Relaxed structures from a DFT study of these cases:
- a 2-atom Ta cluster on TiN(111), with a full layer of O in the places of the next N
- a single Ta adatom on TiN(111), with a full layer of O in the places of the next N
- a 3-atom Ta cluster on TiN(111), with a full layer of O in the places of the next N
- a 4-atom Ta cluster on TiN(111), with a full layer of O in the places of the next N
- a 5-atom Ta cluster on TiN(111), with a full layer of O in the places of the next N
- a 6-atom Ta cluster on TiN(111), with a full layer of O in the places of the next N

They can include metastable forms and reference structures, such as a clean host or a free molecule. Learned potentials proposed many of the starting structures, and made any amorphous part.

A slab (N36O24TaTi48, net moment 0.4 μB), relaxed in r2SCAN+rVV10 with the first 48 atoms held:
109
Lattice="10.3475 0 0 -5.1737 8.9612 0 0 0 27.7" pbc="T T F"
O 1.725 0 2
O 6.898 0 2
O -0.862 1.494 2
O 4.311 1.494 2
O 1.725 2.987 2
O 6.898 2.987 2
O -0.862 4.481 2
O 4.311 4.481 2
O -3.449 5.974 2
O 1.725 5.974 2
O -0.862 7.468 2
O 4.311 7.468 2
Ti 3.449 0 2.95
Ti 8.623 0 2.95
Ti 0.862 1.494 2.95
Ti 6.036 1.494 2.95
Ti -1.725 2.987 2.95
Ti 3.449 2.987 2.95
Ti 0.862 4.481 2.95
Ti 6.036 4.481 2.95
Ti -1.725 5.974 2.95
Ti 3.449 5.974 2.95
Ti -4.312 7.468 2.95
Ti 0.862 7.468 2.95
N 0 0 4.17
N 5.174 0 4.17
N 2.587 1.494 4.17
N 7.761 1.494 4.17
N 0 2.987 4.17
N 5.174 2.987 4.17
N -2.587 4.481 4.17
N 2.587 4.481 4.17
N 0 5.974 4.17
N 5.174 5.974 4.17
N -2.587 7.468 4.17
N 2.587 7.468 4.17
Ti 1.725 0 5.389
Ti 6.898 0 5.389
Ti -0.862 1.494 5.389
Ti 4.311 1.494 5.389
Ti 1.725 2.987 5.389
Ti 6.898 2.987 5.389
Ti -0.862 4.481 5.389
Ti 4.311 4.481 5.389
Ti -3.449 5.974 5.389
Ti 1.725 5.974 5.389
Ti -0.862 7.468 5.389
Ti 4.311 7.468 5.389
N 8.623 0.006 6.615
N 0.863 1.492 6.609
N 6.041 1.497 6.615
N -1.723 2.991 6.604
N 3.444 2.99 6.615
N 0.858 4.48 6.605
N 6.034 4.481 6.609
N -1.723 5.971 6.605
N 3.444 5.971 6.615
N -4.307 7.465 6.615
N 0.863 7.469 6.609
N -1.725 8.955 6.615
Ti 5.184 0.009 7.819
Ti 2.59 1.48 7.819
Ti 7.769 1.508 7.821
Ti 0 2.986 7.814
Ti 5.16 2.991 7.819
Ti 2.57 4.48 7.821
Ti 7.759 4.48 7.814
Ti 0 5.975 7.813
Ti 5.16 5.97 7.819
Ti -2.579 7.453 7.821
Ti 2.59 7.481 7.819
Ti -5.164 8.951 7.819
N -0.854 1.479 9.049
N 1.733 2.973 9.049
N 6.881 2.987 9.049
N -0.862 4.481 9
N 1.733 5.989 9.049
N 6.881 5.974 9.049
N -0.854 7.483 9.049
N 1.721 0.006 9.071
N 4.311 1.494 9.065
N 4.318 4.481 9.071
N 4.311 7.468 9.065
N 1.721 8.955 9.07
Ti 8.611 2.966 10.212
Ti 0.886 4.481 10.211
Ti -1.736 5.995 10.211
Ti 3.439 0.008 10.306
Ti 0.849 1.517 10.314
Ti 6.035 1.482 10.305
Ti 3.46 2.994 10.306
Ti 6.063 4.481 10.314
Ti 3.461 5.97 10.306
Ti 0.85 7.446 10.314
Ti -4.311 7.481 10.306
Ti 3.44 8.955 10.305
O 5.168 0.002 11.234
O 2.592 1.497 11.234
O 7.767 1.505 11.24
O 5.174 2.981 11.234
O 2.574 4.481 11.239
O 5.174 5.98 11.234
O -2.58 7.456 11.239
O 2.592 7.464 11.234
O 5.168 8.958 11.234
O 0.038 2.923 11.504
O 7.686 4.481 11.504
O 0.038 6.039 11.504
Ta -0.862 4.481 12.226

A slab (N36O24TaTi48), relaxed in RPBE with the first 48 atoms held:
109
Lattice="10.3475 0 0 -5.1737 8.9612 0 0 0 27.7" pbc="T T F"
O 1.725 0 2
O 6.898 0 2
O -0.862 1.494 2
O 4.311 1.494 2
O 1.725 2.987 2
O 6.898 2.987 2
O -0.862 4.481 2
O 4.311 4.481 2
O -3.449 5.974 2
O 1.725 5.974 2
O -0.862 7.468 2
O 4.311 7.468 2
Ti 3.449 0 2.95
Ti 8.623 0 2.95
Ti 0.862 1.494 2.95
Ti 6.036 1.494 2.95
Ti -1.725 2.987 2.95
Ti 3.449 2.987 2.95
Ti 0.862 4.481 2.95
Ti 6.036 4.481 2.95
Ti -1.725 5.974 2.95
Ti 3.449 5.974 2.95
Ti -4.312 7.468 2.95
Ti 0.862 7.468 2.95
N 0 0 4.17
N 5.174 0 4.17
N 2.587 1.494 4.17
N 7.761 1.494 4.17
N 0 2.987 4.17
N 5.174 2.987 4.17
N -2.587 4.481 4.17
N 2.587 4.481 4.17
N 0 5.974 4.17
N 5.174 5.974 4.17
N -2.587 7.468 4.17
N 2.587 7.468 4.17
Ti 1.725 0 5.389
Ti 6.898 0 5.389
Ti -0.862 1.494 5.389
Ti 4.311 1.494 5.389
Ti 1.725 2.987 5.389
Ti 6.898 2.987 5.389
Ti -0.862 4.481 5.389
Ti 4.311 4.481 5.389
Ti -3.449 5.974 5.389
Ti 1.725 5.974 5.389
Ti -0.862 7.468 5.389
Ti 4.311 7.468 5.389
N 8.622 0.003 6.648
N 0.863 1.492 6.642
N 6.039 1.494 6.648
N -1.724 2.989 6.638
N 3.447 2.99 6.648
N 0.861 4.481 6.639
N 6.034 4.481 6.642
N -1.724 5.973 6.639
N 3.447 5.972 6.648
N -4.308 7.467 6.648
N 0.863 7.469 6.642
N -1.726 8.958 6.648
Ti 5.181 0.006 7.88
Ti 2.588 1.485 7.88
Ti 7.767 1.504 7.88
Ti 0 2.987 7.866
Ti 5.166 2.99 7.88
Ti -2.587 4.481 7.866
Ti 2.575 4.481 7.88
Ti 0 5.974 7.866
Ti 5.165 5.971 7.88
Ti -2.581 7.457 7.88
Ti 2.588 7.476 7.88
Ti -5.167 8.956 7.88
N 1.72 0.007 9.149
N -0.856 1.483 9.125
N 4.312 1.494 9.144
N 1.73 2.976 9.125
N 6.886 2.988 9.125
N -0.862 4.481 9.067
N 4.32 4.481 9.149
N 1.73 5.985 9.125
N 6.886 5.974 9.125
N -0.856 7.478 9.125
N 4.311 7.468 9.144
N 1.72 8.954 9.149
Ti 8.609 2.963 10.284
Ti 0.89 4.481 10.283
Ti -1.739 5.998 10.284
Ti 3.438 0.007 10.403
Ti 0.857 1.503 10.404
Ti 6.036 1.48 10.403
Ti 3.461 2.994 10.404
Ti 6.047 4.481 10.404
Ti 3.461 5.968 10.404
Ti -4.312 7.481 10.403
Ti 0.857 7.458 10.404
Ti 3.438 8.954 10.403
O 5.167 0.003 11.367
O 2.593 1.498 11.367
O 7.769 1.508 11.365
O 5.174 2.98 11.367
O 2.57 4.481 11.365
O 5.174 5.982 11.367
O -2.578 7.453 11.365
O 2.593 7.463 11.367
O 5.167 8.958 11.367
O 0.036 2.925 11.687
O 7.688 4.481 11.687
O 0.036 6.036 11.687
Ta -0.863 4.48 12.382

A slab (N36O24TaTi48), relaxed in PBEsol with the first 48 atoms held:
109
Lattice="10.3475 0 0 -5.1737 8.9612 0 0 0 27.7" pbc="T T F"
O 1.725 0 2
O 6.898 0 2
O -0.862 1.494 2
O 4.311 1.494 2
O 1.725 2.987 2
O 6.898 2.987 2
O -0.862 4.481 2
O 4.311 4.481 2
O -3.449 5.974 2
O 1.725 5.974 2
O -0.862 7.468 2
O 4.311 7.468 2
Ti 3.449 0 2.95
Ti 8.623 0 2.95
Ti 0.862 1.494 2.95
Ti 6.036 1.494 2.95
Ti -1.725 2.987 2.95
Ti 3.449 2.987 2.95
Ti 0.862 4.481 2.95
Ti 6.036 4.481 2.95
Ti -1.725 5.974 2.95
Ti 3.449 5.974 2.95
Ti -4.312 7.468 2.95
Ti 0.862 7.468 2.95
N 0 0 4.17
N 5.174 0 4.17
N 2.587 1.494 4.17
N 7.761 1.494 4.17
N 0 2.987 4.17
N 5.174 2.987 4.17
N -2.587 4.481 4.17
N 2.587 4.481 4.17
N 0 5.974 4.17
N 5.174 5.974 4.17
N -2.587 7.468 4.17
N 2.587 7.468 4.17
Ti 1.725 0 5.389
Ti 6.898 0 5.389
Ti -0.862 1.494 5.389
Ti 4.311 1.494 5.389
Ti 1.725 2.987 5.389
Ti 6.898 2.987 5.389
Ti -0.862 4.481 5.389
Ti 4.311 4.481 5.389
Ti -3.449 5.974 5.389
Ti 1.725 5.974 5.389
Ti -0.862 7.468 5.389
Ti 4.311 7.468 5.389
N 8.623 0.005 6.601
N 0.863 1.492 6.596
N 6.04 1.496 6.601
N -1.723 2.989 6.592
N 3.445 2.99 6.601
N 0.86 4.481 6.592
N 6.034 4.481 6.596
N -1.723 5.972 6.592
N 3.445 5.972 6.601
N -4.307 7.466 6.6
N 0.863 7.469 6.596
N -1.725 8.957 6.601
Ti 5.181 0.007 7.798
Ti 2.589 1.484 7.798
Ti 7.765 1.502 7.798
Ti 0 2.987 7.794
Ti 5.164 2.99 7.798
Ti -2.587 4.481 7.794
Ti 2.577 4.481 7.798
Ti 0 5.974 7.794
Ti 5.164 5.972 7.798
Ti -2.582 7.46 7.798
Ti 2.589 7.477 7.798
Ti -5.167 8.954 7.798
N 1.72 0.008 9.039
N -0.855 1.48 9.016
N 4.312 1.494 9.032
N 1.733 2.974 9.016
N 6.883 2.987 9.016
N -0.862 4.481 8.958
N 4.32 4.481 9.039
N 1.733 5.988 9.016
N 6.883 5.975 9.016
N -0.855 7.482 9.016
N 4.311 7.468 9.032
N 1.72 8.954 9.039
Ti 8.608 2.962 10.155
Ti 0.892 4.481 10.154
Ti -1.739 6 10.154
Ti 3.441 0.006 10.261
Ti 0.856 1.506 10.269
Ti 6.035 1.485 10.261
Ti 3.458 2.992 10.261
Ti 6.05 4.481 10.269
Ti 3.458 5.971 10.262
Ti -4.312 7.478 10.261
Ti 0.856 7.456 10.269
Ti 3.442 8.956 10.261
O 5.169 0.004 11.195
O 2.592 1.496 11.195
O 7.77 1.509 11.197
O 5.173 2.982 11.195
O 2.569 4.481 11.197
O 5.173 5.98 11.195
O -2.578 7.452 11.197
O 2.592 7.466 11.195
O 5.17 8.958 11.195
O 0.035 2.926 11.464
O 7.69 4.481 11.464
O 0.035 6.035 11.464
Ta -0.862 4.481 12.165

A slab (N36O24Ta2Ti48), relaxed in r2SCAN+rVV10 with the first 48 atoms held:
110
Lattice="10.3475 0 0 -5.1737 8.9612 0 0 0 27.7" pbc="T T F"
O 1.725 0 2
O 6.898 0 2
O -0.862 1.494 2
O 4.311 1.494 2
O 1.725 2.987 2
O 6.898 2.987 2
O -0.862 4.481 2
O 4.311 4.481 2
O -3.449 5.974 2
O 1.725 5.974 2
O -0.862 7.468 2
O 4.311 7.468 2
Ti 3.449 0 2.95
Ti 8.623 0 2.95
Ti 0.862 1.494 2.95
Ti 6.036 1.494 2.95
Ti -1.725 2.987 2.95
Ti 3.449 2.987 2.95
Ti 0.862 4.481 2.95
Ti 6.036 4.481 2.95
Ti -1.725 5.974 2.95
Ti 3.449 5.974 2.95
Ti -4.312 7.468 2.95
Ti 0.862 7.468 2.95
N 0 0 4.17
N 5.174 0 4.17
N 2.587 1.494 4.17
N 7.761 1.494 4.17
N 0 2.987 4.17
N 5.174 2.987 4.17
N -2.587 4.481 4.17
N 2.587 4.481 4.17
N 0 5.974 4.17
N 5.174 5.974 4.17
N -2.587 7.468 4.17
N 2.587 7.468 4.17
Ti 1.725 0 5.389
Ti 6.898 0 5.389
Ti -0.862 1.494 5.389
Ti 4.311 1.494 5.389
Ti 1.725 2.987 5.389
Ti 6.898 2.987 5.389
Ti -0.862 4.481 5.389
Ti 4.311 4.481 5.389
Ti -3.449 5.974 5.389
Ti 1.725 5.974 5.389
Ti -0.862 7.468 5.389
Ti 4.311 7.468 5.389
N 3.451 0 6.61
N 8.624 0 6.61
N 0.861 1.497 6.612
N 6.035 1.497 6.617
N -1.725 2.989 6.619
N 3.451 2.993 6.612
N 0.863 4.481 6.607
N 6.031 4.481 6.614
N -1.725 5.973 6.619
N 3.452 5.969 6.612
N 0.861 7.465 6.613
N 6.036 7.465 6.617
Ti 0.001 0.015 7.838
Ti 2.59 1.496 7.81
Ti 7.766 1.493 7.831
Ti 0.001 2.999 7.825
Ti 5.165 2.997 7.835
Ti 2.573 4.481 7.841
Ti 7.746 4.481 7.821
Ti 0.001 5.963 7.826
Ti 5.165 5.965 7.836
Ti -2.581 7.469 7.831
Ti 2.591 7.467 7.811
Ti 0.001 8.947 7.838
N 6.906 0.025 9.047
N 1.725 2.975 9.013
N 1.725 5.986 9.013
N -3.441 8.936 9.047
N 4.314 1.477 9.055
N 9.457 1.481 9.051
N 6.904 2.993 9.081
N -0.853 4.481 9.082
N 4.327 4.481 9.077
N -3.443 5.969 9.081
N -0.891 7.481 9.052
N 4.314 7.485 9.055
Ti 0.834 1.44 10.163
Ti 3.461 2.965 10.203
Ti 3.46 5.996 10.203
Ti 0.834 7.521 10.162
Ti 3.435 0.022 10.314
Ti 6.03 1.506 10.329
Ti 8.629 2.973 10.294
Ti 0.939 4.481 10.256
Ti -1.721 5.988 10.294
Ti 6.026 7.454 10.327
Ti 3.435 8.937 10.313
Ti 6.042 4.48 10.361
O 5.174 0.01 11.24
O 7.751 1.485 11.248
O -2.576 4.481 11.247
O -2.596 7.477 11.248
O 5.174 8.952 11.24
O 5.17 2.994 11.259
O 5.17 5.967 11.259
O 2.563 1.487 11.46
O 0.006 2.913 11.467
O 0.005 6.047 11.467
O 2.563 7.473 11.46
Ta 1.719 3.038 12.378
Ta 1.717 5.921 12.378
O 2.051 4.48 13.599

A slab (N36O24Ta2Ti48), relaxed in r2SCAN+rVV10 with the first 48 atoms held:
110
Lattice="10.3475 0 0 -5.1737 8.9612 0 0 0 27.7" pbc="T T F"
O 1.725 0 2
O 6.898 0 2
O -0.862 1.494 2
O 4.311 1.494 2
O 1.725 2.987 2
O 6.898 2.987 2
O -0.862 4.481 2
O 4.311 4.481 2
O -3.449 5.974 2
O 1.725 5.974 2
O -0.862 7.468 2
O 4.311 7.468 2
Ti 3.449 0 2.95
Ti 8.623 0 2.95
Ti 0.862 1.494 2.95
Ti 6.036 1.494 2.95
Ti -1.725 2.987 2.95
Ti 3.449 2.987 2.95
Ti 0.862 4.481 2.95
Ti 6.036 4.481 2.95
Ti -1.725 5.974 2.95
Ti 3.449 5.974 2.95
Ti -4.312 7.468 2.95
Ti 0.862 7.468 2.95
N 0 0 4.17
N 5.174 0 4.17
N 2.587 1.494 4.17
N 7.761 1.494 4.17
N 0 2.987 4.17
N 5.174 2.987 4.17
N -2.587 4.481 4.17
N 2.587 4.481 4.17
N 0 5.974 4.17
N 5.174 5.974 4.17
N -2.587 7.468 4.17
N 2.587 7.468 4.17
Ti 1.725 0 5.389
Ti 6.898 0 5.389
Ti -0.862 1.494 5.389
Ti 4.311 1.494 5.389
Ti 1.725 2.987 5.389
Ti 6.898 2.987 5.389
Ti -0.862 4.481 5.389
Ti 4.311 4.481 5.389
Ti -3.449 5.974 5.389
Ti 1.725 5.974 5.389
Ti -0.862 7.468 5.389
Ti 4.311 7.468 5.389
N 8.621 0.003 6.612
N 0.862 1.492 6.611
N 6.036 1.493 6.608
N -1.726 2.988 6.618
N 3.452 2.988 6.612
N 0.86 4.483 6.617
N 6.037 4.48 6.619
N -1.722 5.979 6.615
N 3.448 5.974 6.61
N -4.308 7.467 6.617
N 0.856 7.469 6.612
N -1.721 8.957 6.612
Ti 5.18 0.012 7.842
Ti 10.333 0.007 7.838
Ti 2.587 1.49 7.81
Ti 7.751 1.499 7.826
Ti -0.002 2.982 7.832
Ti 5.182 2.982 7.826
Ti -2.58 4.493 7.82
Ti 2.598 4.472 7.838
Ti -0.003 5.987 7.835
Ti 5.17 5.971 7.832
Ti -2.574 7.471 7.835
Ti 2.583 7.466 7.81
N 4.3 1.499 9.012
N 1.699 2.993 9.047
N 4.33 7.449 9.047
N 1.735 8.955 9.012
N 1.709 0.006 9.056
N -0.837 1.512 9.052
N 6.894 2.979 9.082
N -0.87 4.478 9.081
N 4.314 4.512 9.052
N 1.738 5.963 9.055
N 6.9 5.967 9.081
N -0.87 7.455 9.078
Ti 3.425 0.003 10.206
Ti 3.418 3.038 10.162
Ti 0.875 7.446 10.204
Ti 3.509 8.959 10.163
Ti 5.998 1.428 10.256
Ti 0.885 1.494 10.313
Ti -1.715 2.975 10.295
Ti 0.856 4.494 10.329
Ti 6.023 4.483 10.294
Ti 3.437 5.996 10.311
Ti -4.296 7.467 10.331
Ti -1.728 5.968 10.359
O 0.011 2.991 11.248
O 2.578 4.485 11.24
O 7.755 4.471 11.247
O 5.171 5.988 11.248
O -5.166 8.956 11.241
O -0.005 5.98 11.259
O -2.58 7.467 11.259
O 2.593 1.518 11.459
O 7.821 1.453 11.468
O 5.107 3.021 11.466
O 2.602 7.487 11.459
Ta 6.854 0.035 12.377
Ta 4.359 1.477 12.379
O 5.441 0.469 13.6

A slab (N36O24Ta2Ti48, net moment 2.9 μB), relaxed in r2SCAN+rVV10 with the first 48 atoms held:
110
Lattice="10.3475 0 0 -5.1737 8.9612 0 0 0 27.7" pbc="T T F"
O 1.725 0 2
O 6.898 0 2
O -0.862 1.494 2
O 4.311 1.494 2
O 1.725 2.987 2
O 6.898 2.987 2
O -0.862 4.481 2
O 4.311 4.481 2
O -3.449 5.974 2
O 1.725 5.974 2
O -0.862 7.468 2
O 4.311 7.468 2
Ti 3.449 0 2.95
Ti 8.623 0 2.95
Ti 0.862 1.494 2.95
Ti 6.036 1.494 2.95
Ti -1.725 2.987 2.95
Ti 3.449 2.987 2.95
Ti 0.862 4.481 2.95
Ti 6.036 4.481 2.95
Ti -1.725 5.974 2.95
Ti 3.449 5.974 2.95
Ti -4.312 7.468 2.95
Ti 0.862 7.468 2.95
N 0 0 4.17
N 5.174 0 4.17
N 2.587 1.494 4.17
N 7.761 1.494 4.17
N 0 2.987 4.17
N 5.174 2.987 4.17
N -2.587 4.481 4.17
N 2.587 4.481 4.17
N 0 5.974 4.17
N 5.174 5.974 4.17
N -2.587 7.468 4.17
N 2.587 7.468 4.17
Ti 1.725 0 5.389
Ti 6.898 0 5.389
Ti -0.862 1.494 5.389
Ti 4.311 1.494 5.389
Ti 1.725 2.987 5.389
Ti 6.898 2.987 5.389
Ti -0.862 4.481 5.389
Ti 4.311 4.481 5.389
Ti -3.449 5.974 5.389
Ti 1.725 5.974 5.389
Ti -0.862 7.468 5.389
Ti 4.311 7.468 5.389
N 8.622 0.003 6.61
N 0.863 1.497 6.616
N 6.038 1.497 6.605
N 3.452 2.987 6.611
N 8.62 2.987 6.605
N 0.864 4.478 6.616
N 6.038 4.478 6.605
N -1.726 5.972 6.61
N 3.452 5.977 6.616
N 0.859 7.469 6.616
N 6.032 7.466 6.616
N -1.723 8.958 6.616
Ti 5.186 0.023 7.834
Ti 2.587 1.495 7.827
Ti 7.758 1.498 7.822
Ti -0.025 2.988 7.836
Ti 5.179 2.988 7.82
Ti 2.587 4.479 7.827
Ti 7.758 4.477 7.821
Ti -0.001 5.976 7.824
Ti 5.187 5.952 7.835
Ti -2.586 7.467 7.826
Ti 2.589 7.468 7.824
Ti 5.173 8.958 7.822
N -0.846 1.475 9.047
N 4.287 1.487 9.047
N 6.898 2.988 9.049
N -0.844 4.499 9.046
N 4.287 4.486 9.047
N -3.441 5.997 9.047
N 1.733 8.939 9.047
N 1.724 -0.001 9.071
N 1.73 2.987 9.07
N 1.725 5.975 9.071
N -0.865 7.464 9.069
N 4.309 7.472 9.07
Ti 6.006 1.438 10.172
Ti -1.665 2.985 10.176
Ti 6.004 4.538 10.168
Ti 8.604 0.038 10.307
Ti 0.88 1.498 10.315
Ti 3.479 2.982 10.298
Ti 0.882 4.475 10.316
Ti -1.735 5.939 10.3
Ti 3.444 5.992 10.321
Ti 0.851 7.453 10.316
Ti 6.025 7.482 10.318
Ti -1.73 8.941 10.32
O -0.001 0.006 11.241
O 5.175 0 11.242
O 2.591 1.486 11.241
O -0.002 2.987 11.243
O 2.593 4.486 11.241
O 0.004 5.968 11.241
O 5.174 5.974 11.244
O -2.593 7.465 11.24
O 2.582 7.471 11.24
O 7.759 1.496 11.423
O 5.159 2.982 11.457
O -2.575 4.492 11.454
Ta 6.882 3.012 12.403
Ta 6.95 2.898 14.889

A slab (N36O24Ta2Ti48), relaxed in r2SCAN+rVV10 with the first 48 atoms held:
110
Lattice="10.3475 0 0 -5.1737 8.9612 0 0 0 27.7" pbc="T T F"
O 1.725 0 2
O 6.898 0 2
O -0.862 1.494 2
O 4.311 1.494 2
O 1.725 2.987 2
O 6.898 2.987 2
O -0.862 4.481 2
O 4.311 4.481 2
O -3.449 5.974 2
O 1.725 5.974 2
O -0.862 7.468 2
O 4.311 7.468 2
Ti 3.449 0 2.95
Ti 8.623 0 2.95
Ti 0.862 1.494 2.95
Ti 6.036 1.494 2.95
Ti -1.725 2.987 2.95
Ti 3.449 2.987 2.95
Ti 0.862 4.481 2.95
Ti 6.036 4.481 2.95
Ti -1.725 5.974 2.95
Ti 3.449 5.974 2.95
Ti -4.312 7.468 2.95
Ti 0.862 7.468 2.95
N 0 0 4.17
N 5.174 0 4.17
N 2.587 1.494 4.17
N 7.761 1.494 4.17
N 0 2.987 4.17
N 5.174 2.987 4.17
N -2.587 4.481 4.17
N 2.587 4.481 4.17
N 0 5.974 4.17
N 5.174 5.974 4.17
N -2.587 7.468 4.17
N 2.587 7.468 4.17
Ti 1.725 0 5.389
Ti 6.898 0 5.389
Ti -0.862 1.494 5.389
Ti 4.311 1.494 5.389
Ti 1.725 2.987 5.389
Ti 6.898 2.987 5.389
Ti -0.862 4.481 5.389
Ti 4.311 4.481 5.389
Ti -3.449 5.974 5.389
Ti 1.725 5.974 5.389
Ti -0.862 7.468 5.389
Ti 4.311 7.468 5.389
N 3.451 0.005 6.612
N 8.622 0.002 6.619
N 0.863 1.494 6.608
N 6.031 1.494 6.614
N 3.452 2.982 6.612
N 8.622 2.986 6.619
N 0.861 4.478 6.612
N 6.035 4.478 6.618
N -1.723 5.975 6.61
N 3.451 5.974 6.61
N -4.313 7.471 6.612
N 0.862 7.471 6.618
Ti 0.001 0.012 7.827
Ti 5.164 0.01 7.835
Ti 2.573 1.494 7.839
Ti 7.745 1.494 7.822
Ti 0.001 2.975 7.827
Ti 5.165 2.977 7.835
Ti -2.581 4.482 7.832
Ti 2.591 4.479 7.812
Ti 0.001 5.959 7.837
Ti 5.175 5.99 7.838
Ti -2.583 7.469 7.812
Ti 2.592 7.465 7.831
N 1.726 2.999 9.013
N 6.906 5.949 9.047
N 1.733 6 9.047
N -3.448 8.95 9.013
N 6.904 0.007 9.081
N -0.853 1.494 9.082
N 4.327 1.494 9.078
N 6.904 2.981 9.082
N -0.891 4.494 9.052
N 4.314 4.497 9.055
N -0.86 7.451 9.055
N 4.283 7.455 9.052
Ti 3.46 3.009 10.204
Ti 0.833 4.535 10.163
Ti 6.007 7.414 10.163
Ti -1.714 8.94 10.204
Ti 0.938 1.494 10.255
Ti -1.719 3.002 10.293
Ti 6.03 4.47 10.323
Ti -1.738 5.995 10.315
Ti 3.436 5.954 10.315
Ti 0.855 7.48 10.324
Ti 3.456 8.947 10.292
Ti 6.043 1.495 10.369
O 7.77 1.494 11.248
O 7.752 4.489 11.248
O 0 5.984 11.241
O 5.173 5.965 11.241
O 2.578 7.459 11.248
O 5.17 0.009 11.259
O 5.17 2.978 11.259
O 0.007 3.061 11.466
O 2.563 4.488 11.459
O -2.61 7.461 11.459
O 5.181 8.889 11.466
Ta 1.72 0.053 12.377
Ta 1.719 2.936 12.377
O 2.049 1.494 13.599

A slab (N36O24Ta2Ti48, net moment 0.8 μB), relaxed in r2SCAN+rVV10 with the first 48 atoms held:
110
Lattice="10.3475 0 0 -5.1737 8.9612 0 0 0 27.7" pbc="T T F"
O 1.725 0 2
O 6.898 0 2
O -0.862 1.494 2
O 4.311 1.494 2
O 1.725 2.987 2
O 6.898 2.987 2
O -0.862 4.481 2
O 4.311 4.481 2
O -3.449 5.974 2
O 1.725 5.974 2
O -0.862 7.468 2
O 4.311 7.468 2
Ti 3.449 0 2.95
Ti 8.623 0 2.95
Ti 0.862 1.494 2.95
Ti 6.036 1.494 2.95
Ti -1.725 2.987 2.95
Ti 3.449 2.987 2.95
Ti 0.862 4.481 2.95
Ti 6.036 4.481 2.95
Ti -1.725 5.974 2.95
Ti 3.449 5.974 2.95
Ti -4.312 7.468 2.95
Ti 0.862 7.468 2.95
N 0 0 4.17
N 5.174 0 4.17
N 2.587 1.494 4.17
N 7.761 1.494 4.17
N 0 2.987 4.17
N 5.174 2.987 4.17
N -2.587 4.481 4.17
N 2.587 4.481 4.17
N 0 5.974 4.17
N 5.174 5.974 4.17
N -2.587 7.468 4.17
N 2.587 7.468 4.17
Ti 1.725 0 5.389
Ti 6.898 0 5.389
Ti -0.862 1.494 5.389
Ti 4.311 1.494 5.389
Ti 1.725 2.987 5.389
Ti 6.898 2.987 5.389
Ti -0.862 4.481 5.389
Ti 4.311 4.481 5.389
Ti -3.449 5.974 5.389
Ti 1.725 5.974 5.389
Ti -0.862 7.468 5.389
Ti 4.311 7.468 5.389
N 8.621 0.005 6.612
N 0.859 1.488 6.607
N 6.036 1.494 6.608
N -1.723 2.986 6.606
N 3.448 2.986 6.602
N 0.863 4.481 6.608
N 6.033 4.481 6.618
N -1.72 5.975 6.612
N 3.451 5.972 6.618
N 0.861 7.469 6.606
N 6.035 7.466 6.612
N -1.728 8.956 6.607
Ti 2.584 1.489 7.805
Ti 7.761 1.502 7.835
Ti 0.001 2.973 7.817
Ti 5.158 2.983 7.838
Ti -2.582 4.472 7.806
Ti 2.591 4.465 7.838
Ti 0.007 5.979 7.835
Ti 5.177 5.981 7.83
Ti -2.598 7.46 7.825
Ti 2.577 7.468 7.806
Ti 5.172 8.948 7.825
Ti -0.013 8.955 7.817
N 4.323 1.508 9.049
N 1.732 3.005 9.049
N 9.479 1.495 9.052
N 6.906 2.976 9.055
N -0.868 4.482 9.063
N 4.308 4.474 9.061
N 1.711 5.975 9.055
N 6.901 5.966 9.064
N -0.858 7.463 9.052
N 4.303 7.466 9.064
N -3.462 8.939 9.063
N 1.728 8.957 9.063
Ti 3.508 0.036 10.191
Ti 0.864 1.563 10.191
Ti 6.055 4.409 10.217
Ti 3.377 5.955 10.217
Ti 6.05 1.494 10.325
Ti -1.728 3.01 10.315
Ti 3.436 2.964 10.312
Ti 0.855 4.492 10.325
Ti -1.74 5.994 10.292
Ti 6.023 7.446 10.316
Ti 0.883 7.477 10.315
Ti 3.474 8.958 10.292
O 5.188 0.002 11.24
O 7.757 1.506 11.234
O -0.006 3.001 11.24
O 5.163 2.962 11.248
O -2.594 4.496 11.246
O 2.57 4.459 11.248
O 0.012 5.978 11.234
O 2.604 7.469 11.246
O 2.544 1.419 11.323
O -0.045 0.14 11.382
O 5.123 5.886 11.377
O -2.443 7.499 11.381
Ta -3.731 8.473 12.58
Ta 5.446 6.444 13.193
